Relaxed surfaces of ZnSnAs2 (I-42d)

Miller indices refer to the conventional cell with roughly a = 5.9 Å, c = 11.7 Å. A slab's termination, or an adsorbate's site, needn't be the most stable one. Unless it was free, the lattice is the bulk crystal's, which may come from another functional.

A (001) slab (16 As, 8 Sn and 8 Zn atoms), relaxed in r2SCAN+rVV10:
32
Lattice="5.8381 0 0 0 11.6762 0 0 0 26.0002" pbc="T T F"
As 3.797 2.026 7.076
As 2.041 3.812 7.076
Sn 0 8.757 8.32
Sn 0 2.919 8.559
Zn 3.277 0.5 8.857
Zn 2.561 5.338 8.857
As 1.539 7.293 9.935
As 4.299 10.221 9.935
As 1.478 1.427 10.162
As 4.361 4.411 10.162
Zn 2.919 8.757 11.395
Zn 2.919 2.919 11.523
Sn 0.019 5.932 11.6
Sn 5.819 11.583 11.6
As 4.379 1.564 13
As 1.46 4.274 13
As 4.379 7.571 13
As 1.46 9.943 13
Sn 2.9 5.932 14.4
Sn 2.938 11.583 14.4
Zn 0 2.919 14.477
Zn 0 8.757 14.605
As 1.441 1.427 15.838
As 4.397 4.411 15.838
As 1.38 7.293 16.065
As 4.458 10.221 16.065
Zn 5.48 0.5 17.143
Zn 0.358 5.338 17.143
Sn 2.919 2.919 17.442
Sn 2.919 8.757 17.68
As 4.96 2.026 18.924
As 0.878 3.812 18.924

A (001) slab with O added as an adsorbate (16 As, 1 O, 8 Sn and 8 Zn atoms), relaxed in r2SCAN+rVV10 with the first 22 atoms held:
33
Lattice="5.8381 0 0 0 11.6762 0 0 0 26.0002" pbc="T T F"
As 3.797 2.026 5.826
As 2.041 3.812 5.826
Sn 0 8.757 7.07
Sn 0 2.919 7.309
Zn 3.277 0.5 7.607
Zn 2.561 5.338 7.607
As 1.539 7.293 8.685
As 4.299 10.221 8.685
As 1.478 1.427 8.912
As 4.361 4.411 8.912
Zn 2.919 8.757 10.145
Zn 2.919 2.919 10.273
Sn 0.019 5.932 10.35
Sn 5.819 11.583 10.35
As 4.379 1.564 11.75
As 1.46 4.274 11.75
As 4.379 7.571 11.75
As 1.46 9.943 11.75
Zn 0 2.919 13.227
Sn 2.9 5.932 13.15
Sn 2.938 11.583 13.15
Zn 0 8.757 13.355
As 1.424 1.416 14.616
As 4.354 4.343 14.597
As 1.419 7.344 14.817
As 4.431 10.189 14.813
Zn 5.428 0.472 15.88
Zn 5.837 5.71 15.878
Sn 2.18 9.548 16.098
Sn 2.816 2.954 16.271
As 4.741 1.834 17.707
O 0.128 5.148 17.656
As 0.714 3.576 18.083

A (001) slab with O added as an adsorbate (16 As, 1 O, 8 Sn and 8 Zn atoms), relaxed in r2SCAN+rVV10 with the first 22 atoms held:
33
Lattice="5.8381 0 0 0 11.6762 0 0 0 26.0002" pbc="T T F"
As 3.797 2.026 5.826
As 2.041 3.812 5.826
Sn 0 8.757 7.07
Sn 0 2.919 7.309
Zn 3.277 0.5 7.607
Zn 2.561 5.338 7.607
As 1.539 7.293 8.685
As 4.299 10.221 8.685
As 1.478 1.427 8.912
As 4.361 4.411 8.912
Zn 2.919 8.757 10.145
Zn 2.919 2.919 10.273
Sn 0.019 5.932 10.35
Sn 5.819 11.583 10.35
As 4.379 1.564 11.75
As 1.46 4.274 11.75
As 4.379 7.571 11.75
As 1.46 9.943 11.75
Zn 0 2.919 13.227
Sn 2.9 5.932 13.15
Sn 2.938 11.583 13.15
Zn 0 8.757 13.355
As 1.462 1.426 14.608
As 4.358 4.352 14.582
As 1.158 7.15 14.797
As 4.488 10.263 14.818
Zn 5.475 0.527 15.877
Zn 0.297 5.194 15.943
O 2.008 8.115 16.025
Sn 2.914 2.9 16.241
Sn 2.368 10.036 16.453
As 4.957 1.978 17.711
As 0.867 3.75 17.752

A (001) slab with O added as an adsorbate (16 As, 1 O, 8 Sn and 8 Zn atoms), relaxed in r2SCAN+rVV10 with the first 22 atoms held:
33
Lattice="5.8381 0 0 0 11.6762 0 0 0 26.0002" pbc="T T F"
As 3.797 2.026 5.826
As 2.041 3.812 5.826
Sn 0 8.757 7.07
Sn 0 2.919 7.309
Zn 3.277 0.5 7.607
Zn 2.561 5.338 7.607
As 1.539 7.293 8.685
As 4.299 10.221 8.685
As 1.478 1.427 8.912
As 4.361 4.411 8.912
Zn 2.919 8.757 10.145
Zn 2.919 2.919 10.273
Sn 0.019 5.932 10.35
Sn 5.819 11.583 10.35
As 4.379 1.564 11.75
As 1.46 4.274 11.75
As 4.379 7.571 11.75
As 1.46 9.943 11.75
Zn 0 2.919 13.227
Sn 2.9 5.932 13.15
Sn 2.938 11.583 13.15
Zn 0 8.757 13.355
As 1.449 1.466 14.593
As 4.428 4.432 14.562
As 1.247 7.174 14.788
As 4.615 10.378 14.808
Sn 3.335 8.336 15.813
Zn 5.497 0.702 15.996
Sn 2.814 3.085 16.188
Zn 5.619 5.684 16.32
O 4.564 7.234 16.759
As 4.838 2.185 17.735
As 0.763 3.936 17.72

A (001) slab with O added as an adsorbate (16 As, 1 O, 8 Sn and 8 Zn atoms), relaxed in r2SCAN+rVV10 with the first 22 atoms held:
33
Lattice="5.8381 0 0 0 11.6762 0 0 0 26.0002" pbc="T T F"
As 3.797 2.026 5.826
As 2.041 3.812 5.826
Sn 0 8.757 7.07
Sn 0 2.919 7.309
Zn 3.277 0.5 7.607
Zn 2.561 5.338 7.607
As 1.539 7.293 8.685
As 4.299 10.221 8.685
As 1.478 1.427 8.912
As 4.361 4.411 8.912
Zn 2.919 8.757 10.145
Zn 2.919 2.919 10.273
Sn 0.019 5.932 10.35
Sn 5.819 11.583 10.35
As 4.379 1.564 11.75
As 1.46 4.274 11.75
As 4.379 7.571 11.75
As 1.46 9.943 11.75
Zn 0 2.919 13.227
Sn 2.9 5.932 13.15
Sn 2.938 11.583 13.15
Zn 0 8.757 13.355
As 4.441 4.433 14.58
As 1.604 1.411 14.725
As 1.427 7.4 14.817
As 4.375 10.22 14.815
Zn 0.405 5.455 15.849
O 1.339 11.627 15.854
Zn 5.253 0.382 16.138
Sn 3.01 3.049 16.287
Sn 2.251 9.664 16.354
As 0.91 3.932 17.667
As 5.009 2.144 17.758

A (001) slab (16 As, 8 Sn and 8 Zn atoms), relaxed in r2SCAN+rVV10 with the first 22 atoms held:
32
Lattice="5.8381 0 0 0 11.6762 0 0 0 26.0002" pbc="T T F"
As 3.797 2.026 5.826
As 2.041 3.812 5.826
Sn 0 8.757 7.07
Sn 0 2.919 7.309
Zn 3.277 0.5 7.607
Zn 2.561 5.338 7.607
As 1.539 7.293 8.685
As 4.299 10.221 8.685
As 1.478 1.427 8.912
As 4.361 4.411 8.912
Zn 2.919 8.757 10.145
Zn 2.919 2.919 10.273
Sn 0.019 5.932 10.35
Sn 5.819 11.583 10.35
As 4.379 1.564 11.75
As 1.46 4.274 11.75
As 4.379 7.571 11.75
As 1.46 9.943 11.75
Zn 0 2.919 13.227
Sn 2.9 5.932 13.15
Sn 2.938 11.583 13.15
Zn 0 8.757 13.355
As 1.422 1.406 14.595
As 4.374 4.384 14.577
As 1.377 7.268 14.833
As 4.43 10.195 14.827
Zn 5.455 0.475 15.906
Zn 0.306 5.327 15.9
Sn 2.168 9.474 16.084
Sn 2.903 2.905 16.194
As 4.96 2.033 17.675
As 0.87 3.814 17.682

A (001) slab with S added as an adsorbate (16 As, 1 S, 8 Sn and 8 Zn atoms), relaxed in r2SCAN+rVV10 with the first 22 atoms held:
33
Lattice="5.8381 0 0 0 11.6762 0 0 0 26.0002" pbc="T T F"
As 3.797 2.026 5.826
As 2.041 3.812 5.826
Sn 0 8.757 7.07
Sn 0 2.919 7.309
Zn 3.277 0.5 7.607
Zn 2.561 5.338 7.607
As 1.539 7.293 8.685
As 4.299 10.221 8.685
As 1.478 1.427 8.912
As 4.361 4.411 8.912
Zn 2.919 8.757 10.145
Zn 2.919 2.919 10.273
Sn 0.019 5.932 10.35
Sn 5.819 11.583 10.35
As 4.379 1.564 11.75
As 1.46 4.274 11.75
As 4.379 7.571 11.75
As 1.46 9.943 11.75
Zn 0 2.919 13.227
Sn 2.9 5.932 13.15
Sn 2.938 11.583 13.15
Zn 0 8.757 13.355
As 1.458 1.463 14.593
As 4.434 4.438 14.577
As 1.26 7.192 14.795
As 4.578 10.345 14.808
Sn 3.279 8.379 15.922
Zn 5.516 0.65 15.986
Sn 2.853 3.048 16.202
Zn 5.727 5.63 16.278
S 4.538 7.254 17.513
As 4.881 2.138 17.732
As 0.81 3.884 17.732

A (001) slab with S added as an adsorbate (16 As, 1 S, 8 Sn and 8 Zn atoms), relaxed in r2SCAN+rVV10 with the first 22 atoms held:
33
Lattice="5.8381 0 0 0 11.6762 0 0 0 26.0002" pbc="T T F"
As 3.797 2.026 5.826
As 2.041 3.812 5.826
Sn 0 8.757 7.07
Sn 0 2.919 7.309
Zn 3.277 0.5 7.607
Zn 2.561 5.338 7.607
As 1.539 7.293 8.685
As 4.299 10.221 8.685
As 1.478 1.427 8.912
As 4.361 4.411 8.912
Zn 2.919 8.757 10.145
Zn 2.919 2.919 10.273
Sn 0.019 5.932 10.35
Sn 5.819 11.583 10.35
As 4.379 1.564 11.75
As 1.46 4.274 11.75
As 4.379 7.571 11.75
As 1.46 9.943 11.75
Zn 0 2.919 13.227
Sn 2.9 5.932 13.15
Sn 2.938 11.583 13.15
Zn 0 8.757 13.355
As 1.487 1.514 14.602
As 4.391 4.401 14.565
As 1.281 7.237 14.742
As 4.152 9.769 14.789
Zn 0.303 5.357 15.868
Sn 2.948 3.016 16.246
Zn 0.04 0.756 16.347
S 5.644 10.172 16.508
Sn 2.209 8.927 16.577
As 0.941 4.03 17.733
As 4.984 2.322 17.887

A (001) slab with S added as an adsorbate (16 As, 1 S, 8 Sn and 8 Zn atoms), relaxed in r2SCAN+rVV10 with the first 22 atoms held:
33
Lattice="5.8381 0 0 0 11.6762 0 0 0 26.0002" pbc="T T F"
As 3.797 2.026 5.826
As 2.041 3.812 5.826
Sn 0 8.757 7.07
Sn 0 2.919 7.309
Zn 3.277 0.5 7.607
Zn 2.561 5.338 7.607
As 1.539 7.293 8.685
As 4.299 10.221 8.685
As 1.478 1.427 8.912
As 4.361 4.411 8.912
Zn 2.919 8.757 10.145
Zn 2.919 2.919 10.273
Sn 0.019 5.932 10.35
Sn 5.819 11.583 10.35
As 4.379 1.564 11.75
As 1.46 4.274 11.75
As 4.379 7.571 11.75
As 1.46 9.943 11.75
Zn 0 2.919 13.227
Sn 2.9 5.932 13.15
Sn 2.938 11.583 13.15
Zn 0 8.757 13.355
As 1.397 1.415 14.624
As 4.374 4.369 14.589
As 1.375 7.273 14.808
As 4.415 10.157 14.783
Zn 0.296 5.361 15.878
Zn 5.836 0.03 16.031
Sn 2.195 9.439 16.079
Sn 2.963 2.846 16.221
As 1.083 4.03 17.693
As 4.984 2.54 18.123
S 5.656 0.44 18.207

A (001) slab with S added as an adsorbate (16 As, 1 S, 8 Sn and 8 Zn atoms), relaxed in r2SCAN+rVV10 with the first 22 atoms held:
33
Lattice="5.8381 0 0 0 11.6762 0 0 0 26.0002" pbc="T T F"
As 3.797 2.026 5.826
As 2.041 3.812 5.826
Sn 0 8.757 7.07
Sn 0 2.919 7.309
Zn 3.277 0.5 7.607
Zn 2.561 5.338 7.607
As 1.539 7.293 8.685
As 4.299 10.221 8.685
As 1.478 1.427 8.912
As 4.361 4.411 8.912
Zn 2.919 8.757 10.145
Zn 2.919 2.919 10.273
Sn 0.019 5.932 10.35
Sn 5.819 11.583 10.35
As 4.379 1.564 11.75
As 1.46 4.274 11.75
As 4.379 7.571 11.75
As 1.46 9.943 11.75
Zn 0 2.919 13.227
Sn 2.9 5.932 13.15
Sn 2.938 11.583 13.15
Zn 0 8.757 13.355
As 1.419 1.416 14.572
As 4.305 4.3 14.579
As 1.051 7.093 14.83
As 4.519 10.242 14.757
Zn 5.528 0.443 15.909
Zn 0.219 5.118 15.981
Sn 2.869 2.826 16.239
Sn 3.824 8.091 16.189
S 1.415 8.519 16.568
As 4.917 1.907 17.711
As 0.829 3.683 17.775
